Relaxed structures from a DFT study of one H2O molecule in hydrogenated amorphous silicon carbonitride (SiCN:H) with 39% H (modelled as Si36N22C28H54)

They can include metastable forms, forms that only their symmetry keeps from distorting, and reference structures, such as a clean host or a free molecule. Many lattices were held, and may come from another functional. Learned potentials proposed many of the starting structures, and made any amorphous part.

A cell of the film with one added H2O (28 C, 56 H, 22 N, 1 O and 36 Si atoms), relaxed in r2SCAN+rVV10:
143
Lattice="11.5256 -0.1591 -0.205 -0.1579 11.5632 0.3042 -0.2046 0.3051 11.4798" pbc="T T T"
C 0.599 6.86 0.235
H 10.512 8.933 0.235
H -0.042 3.48 0.298
C 5.844 3.818 0.277
C 5.537 7.561 0.349
Si 0.426 8.74 0.309
Si 5.937 1.967 0.36
H 8.119 1.081 0.487
H 4.853 4.163 0.603
H 1.581 6.597 0.642
Si 10.81 5.568 0.749
H 5.339 6.535 0.694
H 6.588 4.295 0.927
C 11.439 3.817 1.071
N 2.222 2.06 1.538
O 8.576 10.803 1.525
H 10.623 3.313 1.615
N 5.723 10.343 1.58
H 7.601 10.659 1.562
N 1.255 9.402 1.715
Si 2.948 9.661 1.699
H 2.548 4.593 1.786
Si 5.61 8.603 1.938
N 5.639 1.455 1.969
H 9.012 6.062 2.019
H 7.857 8.31 2.068
Si 1.512 3.585 2.162
N 10.017 6.175 2.169
H 10.017 8.999 2.171
H 3.602 7.349 2.292
H 5.023 2.166 2.365
H 8.868 10.673 2.439
N 3.357 11.144 2.569
H 1.476 6.312 2.665
C 3.89 8.334 2.709
H 0.031 0.473 2.835
Si 2.482 0.86 2.807
H 7.576 5.339 2.81
N 7.098 8.313 2.753
Si 5.083 11.408 2.75
H 4.65 4.798 3.071
C 10.492 8.87 3.147
H 6.708 2.745 3.282
Si 0.644 9.708 3.322
H 8.285 0.984 3.436
Si 10.288 7.078 3.621
H 9.052 3.488 3.654
C 0.73 11.578 3.66
H 9.928 9.48 3.847
N 3.329 1.735 4.092
C 1.212 3.915 4.107
Si 1.494 5.805 4.056
C 6.254 2.868 4.264
Si 7.901 5.504 4.255
H 0.719 0.176 4.432
Si 5.254 4.423 4.38
Si 7.614 8.532 4.379
Si 7.63 0.15 4.477
Si 3.134 8.196 4.452
N 1.477 8.755 4.518
C 5.657 11.315 4.473
Si 5.011 1.442 4.634
C 9.044 3.957 4.656
C 8.744 7.094 4.651
N 8.227 10.148 4.811
N 2.876 6.478 4.86
Si 10.989 4.382 4.992
N 6.327 5.641 4.985
C -0.013 6.394 4.972
Si 2.55 2.977 5.158
N 6.231 8.391 5.351
H 9.069 10.156 5.382
Si 7.663 2.88 5.544
C 4.022 4.062 5.693
H 9.081 6.999 5.691
Si 5.423 9.879 5.718
Si 0.727 7.922 5.893
C 3.761 9.204 5.905
N 7.767 1.136 5.957
H 9.998 8.845 6.024
H 2.997 9.975 5.979
Si 6.05 6.882 6.163
Si 3.366 5.625 6.328
H 2.342 11.397 6.302
C 4.871 1.391 6.413
H 11.289 3.888 6.357
C 10.945 8.788 6.548
Si 3.174 0.746 6.948
H 0.984 1.928 6.9
C 2.034 2.25 6.889
H -0.192 9.958 6.934
Si 5.046 3.163 6.978
N 4.535 6.713 6.974
Si 6.442 0.702 7.053
C 6.884 3.65 7.073
H 7.019 4.729 7.102
H 7.125 6.8 7.189
N 1.879 7.781 7.251
Si 3.597 8.125 7.401
C 6.073 10.451 7.359
H 10.723 8.345 7.528
N 2.32 5.038 7.595
H 6.971 9.877 7.628
H 7.284 3.251 8.007
H 1.366 7.66 8.121
H 1.864 5.722 8.182
Si 2.537 3.453 8.292
N 4.23 3.099 8.51
N 6.324 1.319 8.68
Si 4.923 10.299 8.804
H 8.96 11.134 8.826
N 4.162 8.722 8.94
C 3.454 11.55 8.883
H 9.567 1.144 9.21
Si 4.628 1.539 9.168
C 9.038 0.205 9.412
H 0.985 8.897 9.449
H -0.138 10.237 9.624
Si 7.275 0.534 9.885
H 9.64 5.305 10.006
C 1.978 3.431 10.122
C 0.74 9.757 10.076
H 0.881 3.425 10.203
Si 2.2 10.915 10.232
C 6.018 10.591 10.304
H 2.306 4.429 10.465
H 0.44 6.883 10.649
H 9.372 11.258 10.552
N 1.637 0.684 10.746
H 5.794 4.471 10.729
H 8.827 6.715 10.702
H 2.915 7.27 10.672
Si 3.909 8.372 10.658
H 6.491 9.686 10.691
H 0.635 0.651 10.905
C 9.254 5.731 10.94
C 4.357 1.4 10.975
N 7.206 1.584 11.259
Si 2.527 2.026 11.327
H 8.436 5.081 11.272
H 6.306 7.81 11.326
C 3.297 9.975 11.408
Si 4.757 11.098 11.546

A cell of the film with one added H2O (28 C, 56 H, 22 N, 1 O and 36 Si atoms), relaxed in r2SCAN+rVV10:
143
Lattice="11.5256 -0.1591 -0.205 -0.1579 11.5632 0.3042 -0.2046 0.3051 11.4798" pbc="T T T"
H 11.469 3.331 0.097
C 0.583 6.881 0.222
H 10.498 8.954 0.212
C 5.498 7.548 0.349
Si 0.417 8.759 0.292
Si 5.997 1.918 0.4
C 6.075 3.762 0.422
H 8.189 1.04 0.51
H 5.088 4.196 0.627
H 1.565 6.624 0.634
Si 10.799 5.584 0.735
H 5.277 6.522 0.679
C 11.436 3.834 1.072
H 6.743 4.089 1.23
N 2.227 2.068 1.542
H 10.621 3.339 1.627
N 5.686 10.321 1.581
N 1.233 9.421 1.702
Si 2.935 9.662 1.69
H 2.549 4.603 1.782
Si 5.594 8.595 1.926
N 5.625 1.42 1.992
H 8.988 6.099 1.982
H 7.842 8.31 2.048
N 9.992 6.2 2.144
H 9.982 9.043 2.145
Si 1.513 3.596 2.159
H 4.984 2.133 2.343
H 3.574 7.341 2.285
H 1.464 6.311 2.647
N 3.334 11.137 2.581
C 3.865 8.326 2.698
N 7.09 8.312 2.74
Si 2.472 0.862 2.811
H 7.569 5.347 2.799
Si 5.068 11.375 2.756
H 0.01 0.5 2.854
H 4.63 4.792 3.061
C 10.451 8.907 3.125
H 6.69 2.737 3.273
Si 0.615 9.726 3.308
H 8.272 0.951 3.403
H 9.041 3.494 3.639
Si 10.259 7.104 3.597
C 0.712 11.594 3.662
H 9.879 9.531 3.807
Si 1.475 5.813 4.041
N 3.32 1.734 4.1
C 1.205 3.922 4.104
Si 7.891 5.51 4.242
C 6.244 2.867 4.257
H 0.712 0.177 4.437
Si 5.243 4.421 4.365
Si 3.107 8.207 4.433
Si 7.6 8.542 4.364
Si 7.622 0.134 4.463
N 1.446 8.763 4.5
C 5.643 11.308 4.478
Si 5.008 1.437 4.63
C 9.033 3.96 4.642
C 8.726 7.101 4.643
N 2.853 6.486 4.85
N 8.203 10.136 4.848
C -0.038 6.407 4.943
Si 10.972 4.394 4.977
N 6.313 5.642 4.968
Si 2.544 2.982 5.156
N 6.199 8.396 5.317
H 9.068 10.152 5.381
Si 7.657 2.878 5.531
C 4.015 4.069 5.687
H 9.073 7.006 5.68
Si 5.405 9.881 5.711
N 7.762 1.134 5.941
Si 0.696 7.928 5.873
C 3.733 9.22 5.885
H 9.965 8.844 6.027
H 2.975 9.997 5.951
Si 6.035 6.895 6.127
H 11.278 3.915 6.347
Si 3.347 5.632 6.307
H 2.332 11.41 6.318
C 4.874 1.396 6.416
C 10.916 8.784 6.543
H 0.99 1.942 6.924
C 2.039 2.264 6.899
N 4.515 6.736 6.948
H -0.223 9.952 6.941
Si 3.176 0.758 6.955
Si 5.05 3.166 6.962
Si 6.447 0.696 7.051
C 6.884 3.652 7.061
H 7.022 4.731 7.093
H 7.092 6.812 7.171
N 1.849 7.783 7.23
Si 3.557 8.15 7.379
C 6.055 10.444 7.357
H 10.702 8.327 7.518
N 2.335 5.05 7.605
H 6.946 9.86 7.622
H 7.28 3.252 7.996
H 1.337 7.656 8.101
H 1.92 5.739 8.218
Si 2.548 3.463 8.299
N 4.253 3.111 8.514
N 6.352 1.305 8.692
H 4.998 6.176 8.656
Si 4.901 10.29 8.8
H 8.953 11.076 8.812
N 4.122 8.724 8.922
C 3.457 11.569 8.889
H 9.583 1.062 9.233
Si 4.654 1.54 9.176
C 9.039 0.127 9.413
H 4.861 4.862 9.422
H 0.973 8.931 9.431
O 5.116 5.795 9.551
H -0.149 10.271 9.61
Si 7.276 0.466 9.889
H 9.655 5.293 9.991
C 2.023 3.459 10.137
C 0.727 9.789 10.062
H 0.928 3.488 10.24
Si 2.199 10.932 10.232
C 5.997 10.555 10.297
H 2.388 4.45 10.466
H 9.384 11.145 10.526
H 0.431 6.9 10.638
Si 3.88 8.351 10.649
N 1.655 0.714 10.743
H 8.825 6.704 10.659
H 2.839 7.303 10.672
H 6.445 9.639 10.686
H 0.657 0.685 10.922
C 9.257 5.728 10.916
C 4.393 1.41 10.982
H 6.232 4.504 10.969
H 8.437 5.082 11.247
N 7.24 1.459 11.306
Si 2.558 2.043 11.336
H 6.252 7.756 11.304
C 3.28 9.978 11.396
Si 4.752 11.08 11.552

A cell of the film with one added H2O (28 C, 56 H, 22 N, 1 O and 36 Si atoms), relaxed in r2SCAN+rVV10:
143
Lattice="11.5256 -0.1591 -0.205 -0.1579 11.5632 0.3042 -0.2046 0.3051 11.4798" pbc="T T T"
C 0.598 6.876 0.226
H 10.51 8.947 0.226
H -0.043 3.498 0.301
C 5.91 3.791 0.263
Si 0.429 8.755 0.3
Si 5.957 1.94 0.37
C 5.524 7.555 0.353
H 8.159 1.098 0.51
H 4.92 4.155 0.571
H 1.579 6.617 0.638
Si 10.81 5.586 0.743
H 5.315 6.533 0.704
H 6.65 4.263 0.92
C 11.441 3.834 1.075
N 2.221 2.062 1.541
H 10.624 3.335 1.622
N 5.7 10.332 1.579
N 1.247 9.412 1.712
Si 2.946 9.664 1.7
H 2.554 4.594 1.787
Si 5.609 8.609 1.94
N 5.636 1.451 1.978
H 9.001 6.151 1.968
H 7.857 8.377 2.065
Si 1.516 3.59 2.164
N 10.005 6.205 2.151
H 9.989 9.053 2.163
H 3.592 7.346 2.293
H 4.997 2.155 2.351
N 3.351 11.147 2.574
H 1.479 6.304 2.654
C 3.881 8.331 2.708
Si 5.084 11.397 2.747
Si 2.482 0.863 2.812
H 7.572 5.34 2.799
N 7.103 8.326 2.753
H 0.014 0.498 2.942
H 4.642 4.794 3.066
C 10.465 8.908 3.139
H 6.699 2.746 3.276
Si 0.631 9.719 3.319
H 8.291 0.959 3.416
H 9.045 3.494 3.642
Si 10.273 7.105 3.608
C 0.743 11.582 3.688
H 9.908 9.531 3.831
Si 1.488 5.808 4.05
N 3.331 1.74 4.096
C 1.21 3.915 4.108
Si 7.895 5.514 4.241
C 6.248 2.868 4.26
Si 5.248 4.425 4.376
Si 3.119 8.199 4.449
Si 7.615 8.546 4.383
H 0.803 0.108 4.476
Si 7.626 0.129 4.459
N 1.459 8.755 4.512
C 5.651 11.315 4.474
Si 5.01 1.442 4.633
C 9.039 3.959 4.645
C 8.737 7.099 4.649
C -0.025 6.403 4.949
N 2.867 6.478 4.857
N 8.215 10.141 4.859
Si 10.98 4.398 4.985
N 6.323 5.642 4.977
Si 2.55 2.979 5.165
H 10.826 1.098 5.298
N 6.215 8.392 5.335
H 9.123 10.213 5.315
Si 7.65 2.896 5.533
C 4.021 4.066 5.694
H 9.082 6.999 5.685
Si 5.413 9.878 5.714
Si 0.708 7.926 5.892
C 3.748 9.208 5.902
O 10.522 0.489 5.987
N 7.768 1.143 5.95
H 2.983 9.978 5.98
H 9.972 8.839 6.058
H 9.605 0.787 6.193
Si 6.043 6.887 6.151
Si 3.361 5.629 6.326
H 2.351 11.407 6.301
C 4.878 1.397 6.416
H 11.28 3.905 6.351
C 10.92 8.746 6.577
H 0.998 1.919 6.933
C 2.041 2.257 6.898
Si 3.177 0.753 6.95
Si 5.047 3.169 6.978
N 4.531 6.717 6.967
H -0.237 9.908 7.023
Si 6.441 0.699 7.057
C 6.885 3.656 7.07
H 7.021 4.735 7.108
H 7.12 6.806 7.176
N 1.871 7.773 7.242
Si 3.586 8.124 7.395
C 6.068 10.448 7.357
H 10.695 8.236 7.524
N 2.326 5.04 7.603
H 6.964 9.87 7.618
H 7.287 3.248 7.998
H 1.357 7.661 8.114
H 1.88 5.726 8.196
Si 2.55 3.456 8.299
N 4.245 3.1 8.516
N 6.344 1.31 8.691
Si 4.914 10.291 8.8
N 4.149 8.718 8.936
H 8.969 11.068 8.853
C 3.46 11.554 8.882
H 9.577 1.088 9.207
Si 4.64 1.537 9.171
C 9.041 0.157 9.426
H 0.973 8.914 9.437
H -0.141 10.259 9.609
Si 7.275 0.49 9.892
H 9.659 5.307 9.997
C 1.997 3.438 10.13
C 0.733 9.774 10.065
H 0.9 3.439 10.214
Si 2.201 10.921 10.226
C 6.007 10.567 10.301
H 2.331 4.434 10.472
H 0.444 6.896 10.641
H 9.395 11.215 10.56
N 1.648 0.693 10.744
H 5.878 4.433 10.715
H 8.836 6.717 10.678
H 2.906 7.264 10.666
Si 3.899 8.369 10.657
H 6.466 9.657 10.689
H 0.641 0.684 10.865
C 9.264 5.737 10.925
C 4.372 1.392 10.977
N 7.223 1.511 11.292
Si 2.54 2.029 11.332
H 8.444 5.087 11.255
H 6.292 7.788 11.33
C 3.284 9.973 11.403
Si 4.754 11.082 11.551

A cell of the film with one added H2O (28 C, 56 H, 22 N, 1 O and 36 Si atoms), relaxed in r2SCAN+rVV10:
143
Lattice="11.5256 -0.1591 -0.205 -0.1579 11.5632 0.3042 -0.2046 0.3051 11.4798" pbc="T T T"
C 0.581 6.869 0.231
H 10.51 8.953 0.225
H -0.037 3.51 0.294
C 5.896 3.789 0.274
Si 0.427 8.746 0.301
Si 5.954 1.937 0.375
C 5.527 7.554 0.355
H 8.158 1.101 0.514
H 4.896 4.141 0.562
H 1.564 6.604 0.639
H 5.318 6.532 0.707
Si 10.802 5.584 0.758
H 6.615 4.261 0.954
C 11.439 3.832 1.075
N 2.225 2.063 1.54
H 10.627 3.316 1.613
N 5.7 10.331 1.581
N 1.246 9.412 1.713
Si 2.945 9.662 1.702
H 2.553 4.598 1.782
Si 5.61 8.608 1.94
N 5.631 1.449 1.981
H 9.003 6.12 2.007
H 7.86 8.371 2.072
Si 1.517 3.592 2.159
N 10.007 6.198 2.174
H 9.996 9.043 2.167
H 3.595 7.345 2.296
H 4.992 2.152 2.354
N 3.35 11.144 2.577
H 1.476 6.316 2.655
C 3.885 8.33 2.709
Si 2.481 0.862 2.813
H 7.569 5.346 2.809
N 7.103 8.326 2.757
Si 5.084 11.393 2.751
H 0.024 0.488 2.859
H 4.653 4.799 3.069
C 10.466 8.908 3.148
H 6.702 2.744 3.278
Si 0.633 9.719 3.321
H 8.287 0.947 3.41
H 9.043 3.491 3.641
Si 10.276 7.108 3.622
C 0.729 11.589 3.669
H 9.898 9.536 3.831
Si 1.494 5.818 4.049
N 3.331 1.738 4.097
C 1.213 3.923 4.103
C 6.254 2.868 4.264
Si 7.898 5.51 4.253
H 0.727 0.175 4.443
Si 5.254 4.423 4.379
Si 3.127 8.199 4.449
Si 7.608 8.538 4.387
Si 7.634 0.131 4.471
N 1.468 8.755 4.508
C 5.654 11.31 4.476
Si 5.016 1.438 4.634
C 9.043 3.958 4.644
C 8.737 7.098 4.659
N 2.879 6.475 4.853
N 8.212 10.133 4.864
Si 10.986 4.389 4.952
N 6.326 5.639 4.99
C -0.018 6.406 4.961
Si 2.553 2.981 5.158
N 6.21 8.385 5.342
H 9.062 10.142 5.421
Si 7.665 2.875 5.537
C 4.022 4.066 5.694
H 9.078 7.001 5.698
Si 5.414 9.877 5.718
N 7.771 1.133 5.947
Si 0.716 7.941 5.896
C 3.748 9.209 5.906
H 2.984 9.98 5.977
H 9.967 8.814 6.051
Si 6.039 6.884 6.162
H 11.287 3.883 6.321
Si 3.364 5.63 6.326
H 2.344 11.412 6.304
C 4.881 1.394 6.417
C 10.942 8.836 6.525
H -0.225 10.03 6.801
H 0.993 1.936 6.917
C 2.042 2.263 6.897
Si 3.181 0.754 6.952
Si 5.053 3.165 6.977
N 4.527 6.716 6.978
Si 6.452 0.697 7.054
C 6.895 3.648 7.071
H 7.029 4.727 7.101
H 7.117 6.806 7.19
N 1.868 7.786 7.245
Si 3.577 8.129 7.401
C 6.069 10.446 7.36
H 10.804 8.463 7.544
N 2.328 5.048 7.619
H 6.964 9.866 7.624
H -0.041 5.451 7.789
H 7.29 3.244 8.004
H 1.333 7.517 8.071
Si 2.558 3.455 8.304
H 2.046 5.74 8.303
H 10.211 5.838 8.282
O 11.175 5.914 8.266
N 4.251 3.096 8.516
N 6.349 1.308 8.692
Si 4.916 10.29 8.802
H 8.967 11.107 8.838
N 4.153 8.717 8.94
C 3.459 11.553 8.884
Si 4.645 1.533 9.172
H 9.585 1.096 9.259
C 9.044 0.158 9.438
H 0.978 8.9 9.438
H -0.139 10.245 9.614
Si 7.275 0.49 9.897
C 2.003 3.436 10.133
C 0.737 9.763 10.066
H 0.906 3.446 10.212
H 9.516 5.051 10.164
Si 2.2 10.915 10.229
C 6.008 10.566 10.304
H 2.337 4.433 10.475
H 8.938 6.688 10.548
H 0.409 6.884 10.649
H 9.388 11.18 10.555
N 1.648 0.691 10.743
H 5.886 4.44 10.733
H 2.906 7.262 10.67
Si 3.899 8.367 10.66
H 6.465 9.655 10.692
H 0.646 0.662 10.904
C 4.373 1.389 10.978
C 9.214 5.717 10.979
N 7.221 1.511 11.297
Si 2.542 2.027 11.332
H 6.294 7.787 11.33
H 8.313 5.282 11.426
C 3.286 9.97 11.406
Si 4.754 11.08 11.553

A cell of the film with one added H2O (28 C, 56 H, 22 N, 1 O and 36 Si atoms), relaxed in r2SCAN+rVV10:
143
Lattice="11.5256 -0.1591 -0.205 -0.1579 11.5632 0.3042 -0.2046 0.3051 11.4798" pbc="T T T"
O 8.43 8.313 0.085
C 5.941 3.784 0.24
C 0.556 6.888 0.2
H 9.402 8.308 0.153
H 10.632 9.111 0.243
H -0.029 3.497 0.317
Si 0.495 8.772 0.293
Si 5.973 1.934 0.355
C 5.449 7.52 0.354
H 8.147 1.04 0.518
H 4.951 4.152 0.546
H 1.537 6.606 0.605
Si 10.792 5.565 0.728
H 5.176 6.522 0.73
H 6.682 4.258 0.895
C -0.057 3.999 1.293
N 2.243 2.073 1.533
H 10.66 3.339 1.646
N 5.697 10.32 1.562
N 1.276 9.414 1.715
Si 2.968 9.676 1.703
H 2.584 4.604 1.786
H 8.983 6.241 1.906
Si 5.596 8.589 1.927
N 5.664 1.444 1.962
H 7.804 8.336 2.008
N 9.984 6.224 2.115
Si 1.545 3.6 2.163
H 9.935 9.108 2.211
H 5.042 2.154 2.348
H 3.571 7.359 2.293
H 1.489 6.31 2.641
N 3.367 11.159 2.567
C 3.877 8.337 2.71
N 7.083 8.308 2.738
Si 5.103 11.393 2.736
H 0.038 0.495 2.835
Si 2.495 0.871 2.804
H 7.568 5.325 2.791
H 4.66 4.796 3.059
C 10.472 8.918 3.146
H 6.714 2.742 3.27
Si 0.638 9.725 3.312
H 8.294 0.945 3.4
H 9.055 3.486 3.632
Si 10.269 7.107 3.584
C 0.739 11.595 3.651
H 9.949 9.518 3.887
Si 1.495 5.812 4.037
N 3.339 1.741 4.091
C 1.227 3.923 4.1
Si 7.902 5.504 4.229
C 6.261 2.863 4.253
H 0.731 0.185 4.424
Si 5.264 4.422 4.368
Si 3.122 8.205 4.445
Si 7.598 8.529 4.355
Si 7.641 0.126 4.458
N 1.46 8.764 4.508
C 5.66 11.31 4.463
Si 5.023 1.437 4.625
C 9.049 3.954 4.633
C 8.736 7.097 4.628
N 8.209 10.125 4.842
C -0.027 6.403 4.925
N 2.868 6.484 4.851
Si 10.985 4.391 4.968
N 6.335 5.635 4.979
Si 2.562 2.986 5.152
N 6.213 8.382 5.33
H 9.038 10.121 5.43
Si 7.673 2.873 5.526
C 4.032 4.067 5.684
H 9.08 6.998 5.665
Si 5.419 9.872 5.702
N 7.777 1.127 5.937
Si 0.71 7.919 5.873
C 3.749 9.211 5.896
H 9.972 8.816 6.038
H 2.988 9.984 5.973
Si 6.048 6.881 6.15
H 11.293 3.918 6.339
Si 3.369 5.628 6.315
H 2.346 11.411 6.291
C 4.885 1.393 6.407
C 10.924 8.761 6.553
Si 3.181 0.758 6.935
H 0.995 1.944 6.899
C 2.047 2.263 6.885
Si 6.455 0.692 7.04
Si 5.061 3.167 6.965
N 4.532 6.718 6.963
H -0.224 9.931 6.957
C 6.901 3.641 7.061
H 7.042 4.719 7.095
H 7.121 6.804 7.179
N 1.865 7.774 7.23
C 6.063 10.443 7.348
Si 3.582 8.124 7.384
H 10.715 8.294 7.525
N 2.333 5.041 7.592
H 6.95 9.854 7.621
H 7.299 3.236 7.993
H 1.351 7.643 8.099
H 1.897 5.728 8.192
Si 2.561 3.46 8.289
N 4.255 3.098 8.502
N 6.351 1.293 8.684
Si 4.895 10.294 8.78
N 4.13 8.724 8.926
H 8.97 10.972 8.895
C 3.455 11.564 8.869
H 9.533 1.058 9.097
Si 4.648 1.536 9.158
C 9.043 0.129 9.412
H 1.033 8.92 9.424
H -0.133 10.225 9.597
Si 7.272 0.467 9.882
H 9.743 5.187 9.991
C 0.761 9.775 10.047
C 2.015 3.452 10.123
H 0.919 3.469 10.215
Si 2.206 10.943 10.216
C 5.984 10.553 10.284
H 2.364 4.446 10.458
H 8.696 6.459 10.647
H 0.401 6.925 10.611
H 2.834 7.3 10.626
Si 3.862 8.371 10.646
H 9.447 11.294 10.572
N 1.648 0.712 10.733
H 5.911 4.423 10.691
H 6.329 9.594 10.665
H 0.643 0.703 10.866
C 9.275 5.568 10.908
C 4.378 1.396 10.966
H 8.026 9.466 11.142
H 8.57 4.797 11.244
N 7.234 1.484 11.281
Si 2.552 2.042 11.325
H 6.214 7.684 11.347
C 3.276 9.985 11.394
Si 4.747 11.086 11.542

A cell of the film with one added H2O (28 C, 56 H, 22 N, 1 O and 36 Si atoms), relaxed in r2SCAN+rVV10:
143
Lattice="11.5256 -0.1591 -0.205 -0.1579 11.5632 0.3042 -0.2046 0.3051 11.4798" pbc="T T T"
C 0.557 6.859 0.234
H 10.515 8.961 0.242
H -0.039 3.481 0.343
C 5.871 3.801 0.305
Si 0.437 8.739 0.324
Si 5.935 1.951 0.407
C 5.536 7.553 0.377
H 8.166 1.171 0.526
H 4.876 4.155 0.609
H 1.545 6.583 0.621
H 5.328 6.532 0.731
Si 10.787 5.555 0.773
H 6.604 4.279 0.966
C -0.072 3.978 1.321
N 2.23 2.054 1.566
N 5.701 10.334 1.602
H 10.644 3.315 1.671
N 1.25 9.397 1.733
Si 2.951 9.654 1.725
H 2.568 4.586 1.815
N 5.61 1.451 2.009
H 8.993 6.095 2.027
Si 5.616 8.609 1.963
H 7.866 8.332 2.098
Si 1.529 3.584 2.195
N 9.998 6.194 2.181
H 9.993 9.041 2.188
H 3.606 7.337 2.32
H 4.963 2.147 2.384
N 3.348 11.134 2.602
H 1.485 6.301 2.677
C 3.89 8.324 2.731
Si 2.482 0.853 2.838
H 7.574 5.336 2.838
N 7.107 8.328 2.78
Si 5.081 11.391 2.776
H 0.024 0.479 2.878
H 4.653 4.789 3.096
C 10.467 8.899 3.166
H 6.705 2.737 3.303
Si 0.633 9.71 3.344
H 8.286 0.941 3.429
Si 10.274 7.096 3.636
H 9.054 3.487 3.673
C 0.728 11.579 3.688
H 9.899 9.524 3.854
N 3.332 1.728 4.122
C 1.221 3.913 4.135
Si 1.494 5.804 4.074
C 6.258 2.859 4.288
Si 7.903 5.501 4.282
Si 5.259 4.415 4.405
Si 7.611 8.531 4.413
Si 7.636 0.126 4.492
H 0.723 0.162 4.463
Si 3.131 8.193 4.474
N 1.471 8.75 4.531
C 5.656 11.304 4.498
Si 5.019 1.433 4.658
C 9.047 3.952 4.676
C 8.74 7.093 4.681
N 2.873 6.474 4.884
N 8.214 10.128 4.889
Si 10.988 4.386 5.011
N 6.33 5.631 5.015
C -0.018 6.399 4.976
Si 2.556 2.973 5.186
N 6.213 8.377 5.366
H 9.016 10.125 5.515
Si 7.669 2.871 5.564
C 4.027 4.057 5.719
H 9.083 7.001 5.72
Si 5.419 9.869 5.738
Si 0.723 7.919 5.912
C 3.754 9.2 5.931
N 7.774 1.126 5.971
H 10.028 8.871 5.987
H 2.988 9.969 6.007
Si 6.048 6.874 6.189
H 2.35 11.394 6.329
C 4.882 1.386 6.441
H 11.292 3.903 6.379
Si 3.365 5.619 6.35
C 10.945 8.786 6.557
H 0.993 1.921 6.932
C 2.043 2.244 6.92
Si 3.184 0.742 6.973
Si 5.054 3.159 7.002
N 4.532 6.705 7
H -0.18 9.946 6.969
Si 6.454 0.692 7.075
C 6.894 3.638 7.097
H 7.034 4.717 7.131
H 7.121 6.8 7.216
N 1.875 7.77 7.272
Si 3.592 8.115 7.424
C 6.076 10.44 7.382
H 10.658 8.338 7.516
N 2.324 5.029 7.622
H 6.983 9.868 7.618
H 7.294 3.236 8.029
H 1.354 7.649 8.138
H 1.866 5.713 8.208
Si 2.548 3.447 8.32
N 4.243 3.091 8.537
N 6.341 1.299 8.715
Si 4.925 10.284 8.826
H 9.055 11.24 8.886
C 3.465 11.543 8.907
N 4.163 8.71 8.965
Si 4.64 1.531 9.193
H 9.525 1.266 9.308
O 8.692 8.579 9.407
H 7.849 9.055 9.42
C 9.068 0.284 9.481
H 0.984 8.899 9.462
H -0.137 10.237 9.63
Si 7.279 0.518 9.931
H 9.64 5.174 10.068
H 9.197 8.962 10.142
C 0.74 9.76 10.089
H 0.897 3.434 10.237
C 1.994 3.43 10.152
C 6.028 10.57 10.332
Si 2.206 10.912 10.251
H 2.329 4.426 10.493
H 0.375 6.895 10.645
H 9.451 11.362 10.609
H 8.72 6.531 10.707
H 2.91 7.261 10.701
Si 3.907 8.362 10.685
N 1.648 0.684 10.766
H 5.844 4.447 10.758
H 6.444 9.668 10.785
H 0.641 0.67 10.893
C 4.368 1.39 11
C 9.229 5.604 10.991
N 7.204 1.533 11.33
Si 2.538 2.023 11.356
H 8.479 4.896 11.363
H 6.303 7.78 11.35
C 3.293 9.968 11.426
Si 4.755 11.089 11.576
